Relaxed structures from a DFT study of Ru(C2H5)F4 adsorbed on Ru(0001)

They can include metastable forms and reference structures, such as a clean host or a free molecule. Learned potentials proposed many of the starting structures, and made any amorphous part.

A slab (C2F4H5Ru65), relaxed in rev-vdW-DF2 with the first 32 atoms held:
76
Lattice="10.8425 0 0 -5.4212 9.3898 0 0 0 25" pbc="T T F"
Ru 0 1.565 6
Ru 2.711 1.565 6
Ru 5.421 1.565 6
Ru 8.132 1.565 6
Ru -1.355 3.912 6
Ru 1.355 3.912 6
Ru 4.066 3.912 6
Ru 6.777 3.912 6
Ru -2.711 6.26 6
Ru 0 6.26 6
Ru 2.711 6.26 6
Ru 5.421 6.26 6
Ru -4.066 8.607 6
Ru -1.355 8.607 6
Ru 1.355 8.607 6
Ru 4.066 8.607 6
Ru 1.355 0.783 8.138
Ru 4.066 0.783 8.138
Ru 6.777 0.783 8.138
Ru 9.487 0.783 8.138
Ru 0 3.13 8.138
Ru 2.711 3.13 8.138
Ru 5.421 3.13 8.138
Ru 8.132 3.13 8.138
Ru -1.355 5.477 8.138
Ru 1.355 5.477 8.138
Ru 4.066 5.477 8.138
Ru 6.777 5.477 8.138
Ru -2.711 7.825 8.138
Ru 0 7.825 8.138
Ru 2.711 7.825 8.138
Ru 5.421 7.825 8.138
Ru 0 1.565 10.262
Ru 2.714 1.566 10.262
Ru 5.425 1.557 10.251
Ru 8.132 1.573 10.282
Ru -1.362 3.908 10.282
Ru 1.359 3.905 10.274
Ru 4.075 3.91 10.287
Ru 6.772 3.914 10.308
Ru -2.702 6.26 10.251
Ru 0.011 6.253 10.273
Ru 2.715 6.257 10.273
Ru 5.428 6.253 10.287
Ru -4.065 8.604 10.262
Ru -1.355 8.607 10.27
Ru 1.366 8.601 10.273
Ru 4.074 8.607 10.274
Ru 6.777 0.723 12.318
Ru 1.343 0.789 12.328
Ru 4.063 0.753 12.311
Ru 9.496 0.777 12.328
Ru 0.008 3.124 12.328
Ru 2.671 3.111 12.323
Ru -1.304 5.507 12.318
Ru 1.345 5.473 12.325
Ru -2.688 7.842 12.311
Ru 0.001 7.824 12.321
Ru 2.709 7.836 12.325
Ru 5.419 7.869 12.323
Ru 5.33 3.04 12.377
Ru 8.161 3.113 12.388
Ru 4.067 5.478 12.368
Ru 6.809 5.6 12.377
Ru 6.277 4.19 14.449
F 4.481 5.24 14.423
F 5.217 2.48 14.459
F 8.025 3.182 14.51
F 7.262 5.945 14.459
C 5.95 4.326 16.511
H 4.859 4.246 16.612
H 6.28 5.347 16.752
H 6.406 2.237 16.924
H 7.795 3.336 17.115
C 6.709 3.244 17.247
H 6.497 3.319 18.329

A slab (C2F4H5Ru65), relaxed in rev-vdW-DF2 with the first 32 atoms held:
76
Lattice="10.8425 0 0 -5.4212 9.3898 0 0 0 25" pbc="T T F"
Ru 0 1.565 6
Ru 2.711 1.565 6
Ru 5.421 1.565 6
Ru 8.132 1.565 6
Ru -1.355 3.912 6
Ru 1.355 3.912 6
Ru 4.066 3.912 6
Ru 6.777 3.912 6
Ru -2.711 6.26 6
Ru 0 6.26 6
Ru 2.711 6.26 6
Ru 5.421 6.26 6
Ru -4.066 8.607 6
Ru -1.355 8.607 6
Ru 1.355 8.607 6
Ru 4.066 8.607 6
Ru 1.355 0.783 8.138
Ru 4.066 0.783 8.138
Ru 6.777 0.783 8.138
Ru 9.487 0.783 8.138
Ru 0 3.13 8.138
Ru 2.711 3.13 8.138
Ru 5.421 3.13 8.138
Ru 8.132 3.13 8.138
Ru -1.355 5.477 8.138
Ru 1.355 5.477 8.138
Ru 4.066 5.477 8.138
Ru 6.777 5.477 8.138
Ru -2.711 7.825 8.138
Ru 0 7.825 8.138
Ru 2.711 7.825 8.138
Ru 5.421 7.825 8.138
Ru 0.01 1.564 10.269
Ru 2.712 1.561 10.273
Ru 5.425 1.559 10.255
Ru 8.141 1.559 10.288
Ru -1.349 3.916 10.277
Ru 1.356 3.903 10.273
Ru 4.079 3.913 10.27
Ru 6.785 3.91 10.261
Ru -2.696 6.262 10.259
Ru 0.007 6.275 10.282
Ru 2.713 6.257 10.253
Ru 5.427 6.26 10.262
Ru -4.055 8.6 10.275
Ru -1.332 8.6 10.283
Ru 1.37 8.611 10.299
Ru 4.066 8.61 10.293
Ru 1.368 0.778 12.319
Ru 4.008 0.804 12.324
Ru 0.008 3.14 12.323
Ru 2.719 3.135 12.317
Ru 5.403 3.141 12.307
Ru 8.14 3.174 12.318
Ru 1.354 5.409 12.319
Ru -1.363 5.462 12.329
Ru 4.065 5.456 12.305
Ru 6.792 5.487 12.323
Ru -2.728 7.82 12.324
Ru 5.457 7.806 12.318
Ru 9.491 0.783 12.371
Ru 6.755 0.902 12.377
Ru 2.789 7.74 12.378
Ru -0.008 7.825 12.481
H -0.73 7.241 14.014
F 9.129 0.55 14.35
F 6.32 1.281 14.415
F 2.74 7.084 14.413
Ru 1.704 8.818 14.401
C -0.033 7.836 14.828
H 4.07 0.175 15.068
H 0.302 6.937 15.379
C -1.021 8.67 15.623
H -1.92 8.086 15.883
F 1.996 8.974 16.273
H -0.541 9.008 16.554

A slab (C2F4H5Ru65), relaxed in rev-vdW-DF2 with the first 32 atoms held:
76
Lattice="10.8425 0 0 -5.4212 9.3898 0 0 0 25" pbc="T T F"
Ru 0 1.565 6
Ru 2.711 1.565 6
Ru 5.421 1.565 6
Ru 8.132 1.565 6
Ru -1.355 3.912 6
Ru 1.355 3.912 6
Ru 4.066 3.912 6
Ru 6.777 3.912 6
Ru -2.711 6.26 6
Ru 0 6.26 6
Ru 2.711 6.26 6
Ru 5.421 6.26 6
Ru -4.066 8.607 6
Ru -1.355 8.607 6
Ru 1.355 8.607 6
Ru 4.066 8.607 6
Ru 1.355 0.783 8.138
Ru 4.066 0.783 8.138
Ru 6.777 0.783 8.138
Ru 9.487 0.783 8.138
Ru 0 3.13 8.138
Ru 2.711 3.13 8.138
Ru 5.421 3.13 8.138
Ru 8.132 3.13 8.138
Ru -1.355 5.477 8.138
Ru 1.355 5.477 8.138
Ru 4.066 5.477 8.138
Ru 6.777 5.477 8.138
Ru -2.711 7.825 8.138
Ru 0 7.825 8.138
Ru 2.711 7.825 8.138
Ru 5.421 7.825 8.138
Ru 0 1.565 10.262
Ru 2.714 1.566 10.262
Ru 5.425 1.557 10.251
Ru 8.132 1.573 10.283
Ru -1.363 3.908 10.282
Ru 1.359 3.905 10.274
Ru 4.075 3.91 10.287
Ru 6.772 3.914 10.308
Ru -2.702 6.26 10.252
Ru 0.01 6.253 10.273
Ru 2.715 6.257 10.273
Ru 5.428 6.253 10.287
Ru -4.065 8.604 10.262
Ru -1.355 8.607 10.27
Ru 1.366 8.601 10.273
Ru 4.074 8.607 10.274
Ru 6.777 0.723 12.317
Ru 1.343 0.789 12.328
Ru 4.063 0.752 12.31
Ru 9.496 0.777 12.328
Ru 0.007 3.124 12.328
Ru 2.671 3.111 12.322
Ru -1.304 5.507 12.318
Ru 1.345 5.473 12.325
Ru -2.688 7.842 12.311
Ru 0.001 7.824 12.321
Ru 2.709 7.836 12.325
Ru 5.419 7.869 12.323
Ru 5.329 3.04 12.377
Ru 8.161 3.113 12.389
Ru 4.067 5.478 12.369
Ru 6.809 5.6 12.377
Ru 6.279 4.186 14.447
F 4.484 5.239 14.422
F 5.211 2.479 14.455
F 8.028 3.178 14.512
F 7.267 5.94 14.459
C 5.964 4.313 16.512
H 4.87 4.329 16.617
H 6.383 5.297 16.769
H 6.233 2.187 16.897
H 7.717 3.155 17.093
C 6.627 3.158 17.23
H 6.429 3.237 18.315

A slab (C2F4H5Ru65), relaxed in rev-vdW-DF2 with the first 32 atoms held:
76
Lattice="10.8425 0 0 -5.4212 9.3898 0 0 0 25" pbc="T T F"
Ru 0 1.565 6
Ru 2.711 1.565 6
Ru 5.421 1.565 6
Ru 8.132 1.565 6
Ru -1.355 3.912 6
Ru 1.355 3.912 6
Ru 4.066 3.912 6
Ru 6.777 3.912 6
Ru -2.711 6.26 6
Ru 0 6.26 6
Ru 2.711 6.26 6
Ru 5.421 6.26 6
Ru -4.066 8.607 6
Ru -1.355 8.607 6
Ru 1.355 8.607 6
Ru 4.066 8.607 6
Ru 1.355 0.783 8.138
Ru 4.066 0.783 8.138
Ru 6.777 0.783 8.138
Ru 9.487 0.783 8.138
Ru 0 3.13 8.138
Ru 2.711 3.13 8.138
Ru 5.421 3.13 8.138
Ru 8.132 3.13 8.138
Ru -1.355 5.477 8.138
Ru 1.355 5.477 8.138
Ru 4.066 5.477 8.138
Ru 6.777 5.477 8.138
Ru -2.711 7.825 8.138
Ru 0 7.825 8.138
Ru 2.711 7.825 8.138
Ru 5.421 7.825 8.138
Ru 0 1.565 10.263
Ru 2.714 1.566 10.262
Ru 5.425 1.557 10.25
Ru 8.132 1.574 10.284
Ru -1.363 3.908 10.284
Ru 1.359 3.905 10.274
Ru 4.075 3.911 10.287
Ru 6.773 3.915 10.308
Ru -2.702 6.26 10.251
Ru 0.011 6.253 10.273
Ru 2.715 6.257 10.274
Ru 5.428 6.253 10.286
Ru -4.065 8.604 10.262
Ru -1.355 8.607 10.269
Ru 1.366 8.601 10.273
Ru 4.074 8.608 10.274
Ru 6.777 0.723 12.318
Ru 1.344 0.79 12.328
Ru 4.062 0.754 12.31
Ru 9.496 0.779 12.328
Ru 0.008 3.124 12.328
Ru 2.67 3.111 12.322
Ru -1.304 5.507 12.318
Ru 1.345 5.473 12.325
Ru -2.687 7.841 12.31
Ru 0.001 7.824 12.321
Ru 2.71 7.836 12.325
Ru 5.418 7.869 12.323
Ru 5.331 3.041 12.373
Ru 8.161 3.114 12.394
Ru 4.067 5.477 12.37
Ru 6.809 5.601 12.374
F 5.268 2.456 14.441
Ru 6.286 4.195 14.443
F 4.49 5.239 14.427
F 8.032 3.188 14.525
F 7.243 5.968 14.452
C 6.035 4.401 16.515
H 3.897 4.043 16.601
H 5.998 5.492 16.649
H 4.889 2.602 16.948
H 6.994 4.004 16.886
C 4.825 3.691 17.073
H 4.742 3.9 18.155

A slab (C2F4H5Ru65), relaxed in rev-vdW-DF2 with the first 32 atoms held:
76
Lattice="10.8425 0 0 -5.4212 9.3898 0 0 0 25" pbc="T T F"
Ru 0 1.565 6
Ru 2.711 1.565 6
Ru 5.421 1.565 6
Ru 8.132 1.565 6
Ru -1.355 3.912 6
Ru 1.355 3.912 6
Ru 4.066 3.912 6
Ru 6.777 3.912 6
Ru -2.711 6.26 6
Ru 0 6.26 6
Ru 2.711 6.26 6
Ru 5.421 6.26 6
Ru -4.066 8.607 6
Ru -1.355 8.607 6
Ru 1.355 8.607 6
Ru 4.066 8.607 6
Ru 1.355 0.783 8.138
Ru 4.066 0.783 8.138
Ru 6.777 0.783 8.138
Ru 9.487 0.783 8.138
Ru 0 3.13 8.138
Ru 2.711 3.13 8.138
Ru 5.421 3.13 8.138
Ru 8.132 3.13 8.138
Ru -1.355 5.477 8.138
Ru 1.355 5.477 8.138
Ru 4.066 5.477 8.138
Ru 6.777 5.477 8.138
Ru -2.711 7.825 8.138
Ru 0 7.825 8.138
Ru 2.711 7.825 8.138
Ru 5.421 7.825 8.138
Ru 0.014 1.577 10.255
Ru 2.717 1.558 10.263
Ru 5.434 1.559 10.273
Ru 8.131 1.565 10.274
Ru -1.349 3.904 10.297
Ru 1.364 3.921 10.275
Ru 4.072 3.913 10.28
Ru 6.788 3.896 10.281
Ru -2.707 6.249 10.264
Ru 0.007 6.257 10.281
Ru 2.709 6.251 10.285
Ru 5.431 6.256 10.269
Ru -4.064 8.603 10.269
Ru -1.344 8.605 10.261
Ru 1.364 8.605 10.289
Ru 4.069 8.588 10.251
Ru 9.564 0.725 12.288
Ru 1.35 0.756 12.313
Ru 4.025 0.784 12.312
Ru 2.728 3.128 12.316
Ru 5.366 3.161 12.339
Ru -1.354 5.507 12.328
Ru 1.354 5.482 12.334
Ru 4.073 5.47 12.323
Ru 6.764 5.487 12.322
Ru -2.698 7.818 12.324
Ru -0.026 7.795 12.328
Ru 5.438 7.832 12.314
Ru 6.72 0.764 12.425
Ru 0.016 3.118 12.367
Ru 8.127 3.196 12.405
Ru 2.73 7.83 12.381
H 5.764 0.357 13.923
F -0.223 2.482 14.281
Ru 8.428 1.367 14.377
F 3.138 8.614 14.374
F 8.131 3.347 14.503
C 6.492 0.879 14.748
H 5.602 2.89 14.733
C 5.7 1.999 15.392
H 1.171 9.38 15.395
H 4.681 1.668 15.652
F 8.86 1.23 16.219
H 6.205 2.34 16.309
